Relaxed structures from a DFT study of the aqueous cleavage of the Ga-O bond of GaF2(H2O)-OGa(OH)2(H2O) (a cluster model of Ga2O3) by H2O2 (keeping its O-O bond); 3 further explicit waters

They can include metastable forms and fragments. Learned potentials proposed many of the starting structures.

The reactants' complex (2 F, 2 Ga, 14 H and 10 O atoms, singlet), relaxed in B3LYP-D4 in a continuum of water:
28
pbc="F F F"
O -1.285 -2.837 -0.171
Ga 0.265 -2.044 0.491
O 1.543 -1.881 -0.84
O 1.008 -2.798 1.99
O -0.384 -0.295 0.942
Ga -1.813 0.726 0.246
O -2.929 -0.909 -0.143
F -3.154 1.336 1.323
F -1.697 1.056 -1.562
O 1.507 0.305 -2.234
O 0.321 0.135 -3.032
O 1.522 2.392 -0.531
O -0.87 2.503 0.528
O 1.7 1.062 1.879
H -1.148 -3.272 -1.027
H 2.437 -2.078 -0.522
H 0.347 -2.95 2.682
H -3.598 -1.071 0.542
H -2.349 -1.759 -0.206
H 0.362 0.247 1.335
H 1.541 -0.547 -1.682
H -0.4 0.49 -2.455
H 1.513 1.674 -1.219
H 1.94 3.167 -0.937
H -0.758 2.757 1.459
H 0.045 2.542 0.108
H 2.455 0.46 1.965
H 1.878 1.591 1.07

The products' complex (2 F, 2 Ga, 14 H and 10 O atoms, singlet), relaxed in B3LYP-D4 in a continuum of water:
28
pbc="F F F"
O 0.733 1.242 2.871
Ga -0.343 0.917 1.456
O -0.594 -0.974 1.163
O 0.449 1.547 -0.193
O -2.091 1.47 1.451
Ga -1.863 -0.087 -2.279
O -1.327 1.662 -2.036
F -0.377 -0.999 -2.838
F -3.139 -0.245 -3.555
O -2.392 -0.975 -0.712
O -3.478 -0.181 -0.145
O 2.887 -0.544 2.713
O 1.753 -1.987 0.623
O 1.848 -0.311 -1.485
H 1.527 0.66 2.845
H 0.257 -1.471 0.947
H -0.268 1.688 -0.915
H 1.094 0.906 -0.615
H -2.065 2.258 -1.836
H -2.198 2.409 1.239
H -1.261 -1.108 0.412
H -2.995 0.467 0.449
H 3.702 -0.131 2.39
H 2.579 -1.112 1.97
H 1.894 -2.927 0.433
H 1.93 -1.494 -0.218
H 2.611 -0.09 -2.039
H 1.127 -0.589 -2.096

An intermediate (2 F, 2 Ga, 14 H and 10 O atoms, singlet), relaxed in B3LYP-D4 in a continuum of water:
28
pbc="F F F"
O 3.164 0.426 -2.414
Ga 1.497 0.256 -1.67
O 1.039 1.78 -0.694
O 0.105 -0.324 -2.756
O 1.427 -1.114 -0.35
Ga 0.229 -1.297 1.223
O 0.555 0.646 1.663
F -1 -1.402 2.612
F 1.645 -2.041 2.173
O -1.394 -0.69 0.003
O -1.641 -1.427 -1.205
O -1.677 2.017 2.384
O -0.387 -3.144 0.483
O -1.648 1.806 -0.427
H 3.315 -0.233 -3.108
H 1.643 2.528 -0.811
H -0.28 0.382 -3.297
H 0.818 1.174 0.852
H -0.242 1.109 2.03
H 2.296 -1.477 -0.116
H -1.532 0.313 -0.221
H -0.969 -1.024 -1.863
H -1.578 2.82 2.92
H -2.379 1.505 2.817
H 0.352 -3.71 0.204
H -0.892 -2.938 -0.338
H -1.779 2.077 0.506
H -0.688 1.981 -0.6

An intermediate (2 F, 2 Ga, 14 H and 10 O atoms, singlet), relaxed in B3LYP-D4 in a continuum of water:
28
pbc="F F F"
O -0.732 1.691 1.082
Ga 0.838 1.285 0.161
O 2.439 2.189 0.173
O 0.221 2.507 -1.417
O 0.599 -0.149 -1.144
Ga -0.666 -1.536 -1.065
O 1.41 -0.113 1.536
F -1.307 -1.778 -2.733
F 0.201 -3.046 -0.538
O -2.543 0.132 0.017
O -1.965 -1.186 0.223
O 2.629 -2.24 0.465
O -0.762 -1.155 2.671
O -2.124 1.644 -2.305
H -0.667 1.464 2.021
H 3.018 1.844 0.867
H 0.151 3.446 -1.182
H -0.673 2.234 -1.785
H 1.929 -0.877 1.157
H -0.661 -2.064 2.993
H 0.767 0.147 -2.055
H -1.888 0.743 0.493
H 2.993 -2.858 1.117
H 1.829 -2.681 0.108
H 0.633 -0.528 2.014
H -1.28 -1.23 1.831
H -2.368 1.005 -1.598
H -2.022 1.108 -3.107

A reactant or product on its own (2 F, 1 Ga, 3 H and 3 O atoms, singlet), relaxed in B3LYP-D4 in a continuum of water:
9
pbc="F F F"
O 1.155 1.115 1.422
O 1.426 0.852 0.013
Ga -0.158 0.238 -0.709
O -0.602 -1.389 0.292
F -1.626 1.237 -0.448
F 0.033 -0.227 -2.433
H 1.124 2.088 1.447
H -1.439 -1.838 0.071
H 0.088 -2.077 0.343
